Relaxed structures from a DFT study of gaseous Pt(PF3)2; name: bis(trifluorophosphine)platinum

They can include metastable forms and fragments. An ion may have rearranged or come apart. Learned potentials proposed many of the starting structures.

The neutral form of Pt(PF3)2 (6 F, 2 P and 1 Pt atoms, singlet), relaxed in ωB97X-D3(BJ):
9
pbc="F F F"
Pt 0.323 -0.558 0.035
F 1.81 0.451 -2.693
P 1.603 0.737 -1.174
F 1.115 2.211 -1.284
F 3.087 1.019 -0.782
F -2.594 -1.892 0.656
P -1.5 -0.914 1.186
F -1.449 -1.396 2.669
F -2.396 0.342 1.388

The cation of Pt(PF3)2 (6 F, 2 P and 1 Pt atoms, charge +1, doublet), relaxed in ωB97X-D3(BJ):
9
pbc="F F F"
Pt 0.003 0.005 0
F -2.904 1.422 0.399
P -1.648 1.056 1.192
F -1.258 2.387 1.837
F -2.212 0.261 2.371
F 1.507 -2.573 -1.306
P 1.65 -1.054 -1.192
F 3.07 -0.888 -0.65
F 1.793 -0.617 -2.651

The anion of Pt(PF3)2 (6 F, 2 P and 1 Pt atoms, charge -1, doublet), relaxed in ωB97X-D3(BJ):
9
pbc="F F F"
Pt 0.345 -0.652 -0.023
F 1.844 0.532 -2.669
P 1.55 0.745 -1.119
F 1.166 2.294 -1.312
F 3.041 1.076 -0.67
F -2.593 -1.921 0.619
P -1.455 -0.925 1.113
F -1.402 -1.405 2.63
F -2.497 0.258 1.43
